Relaxed structures: Immm Rb2PtS2(011) on R-3m MgCN2(01-12)

3 cells of Rb2PtS2(011) on 4 of MgCN2(01-12), with [11-1] along [2-1-10]; the film is strained by +2.0% and −3.2% in the plane and +0.7% along its normal. The learned potential PET-MAD placed the film on the substrate, for up to three pairs of terminations. DFT then relaxed up to 6 Å on each side of the interface, with the rest of the substrate held and the rest of the film rigid, and the same atoms of each slab alone.

The strained slab of Immm Rb2PtS2(011) alone (12 Pt, 24 Rb and 24 S atoms), relaxed in r2SCAN+rVV10:
60
Lattice="-6.4857 0 0 -3.2429 -10.1284 0 0 0 34.56" pbc="T T F"
Rb -7.335 -6.875 6.787
Rb -6.251 -3.5 6.788
Rb -5.172 -0.125 6.796
S -5.226 -9.359 7.22
S -4.143 -5.984 7.218
S -3.061 -2.607 7.217
Pt -3.801 -7.95 8.473
Pt -2.718 -4.574 8.471
Pt -1.639 -1.198 8.473
S -3.43 -9.928 9.717
S -2.346 -6.552 9.714
S -1.264 -3.176 9.714
Rb -6.658 -9.024 10.309
Rb -5.576 -5.65 10.308
Rb -4.494 -2.273 10.308
Rb -3.12 -8.184 12.546
Rb -2.039 -4.808 12.546
Rb -0.958 -1.432 12.546
S -6.369 -7.258 13.098
S -5.288 -3.882 13.098
S -4.207 -0.506 13.098
Pt -6.024 -9.221 14.35
Pt -4.943 -5.845 14.35
Pt -3.862 -2.469 14.35
S -4.6 -7.807 15.599
S -3.519 -4.431 15.599
S -2.438 -1.055 15.599
Rb -7.849 -6.88 16.152
Rb -6.768 -3.504 16.152
Rb -5.687 -0.128 16.152
Rb -5.386 -9.382 18.422
Rb -4.305 -6.006 18.422
Rb -3.224 -2.63 18.422
S -8.635 -8.456 18.975
S -7.554 -5.08 18.975
S -6.473 -1.704 18.975
Pt -7.209 -7.043 20.227
Pt -6.128 -3.667 20.227
Pt -5.048 -0.29 20.227
S -6.866 -9.005 21.475
S -5.785 -5.629 21.475
S -4.705 -2.253 21.475
Rb -3.629 -8.078 22.029
Rb -2.548 -4.702 22.029
Rb -1.467 -1.326 22.029
Rb -6.584 -7.24 24.251
Rb -5.503 -3.864 24.251
Rb -4.422 -0.488 24.251
S -4.43 -9.705 24.858
S -3.349 -6.329 24.858
S -2.268 -2.953 24.858
Pt -2.96 -8.313 26.082
Pt -1.879 -4.937 26.082
Pt -0.798 -1.56 26.082
S -8.02 -6.902 27.326
S -6.939 -3.526 27.326
S -5.858 -0.15 27.326
Rb -5.925 -9.389 27.812
Rb -4.844 -6.013 27.812
Rb -3.763 -2.636 27.812
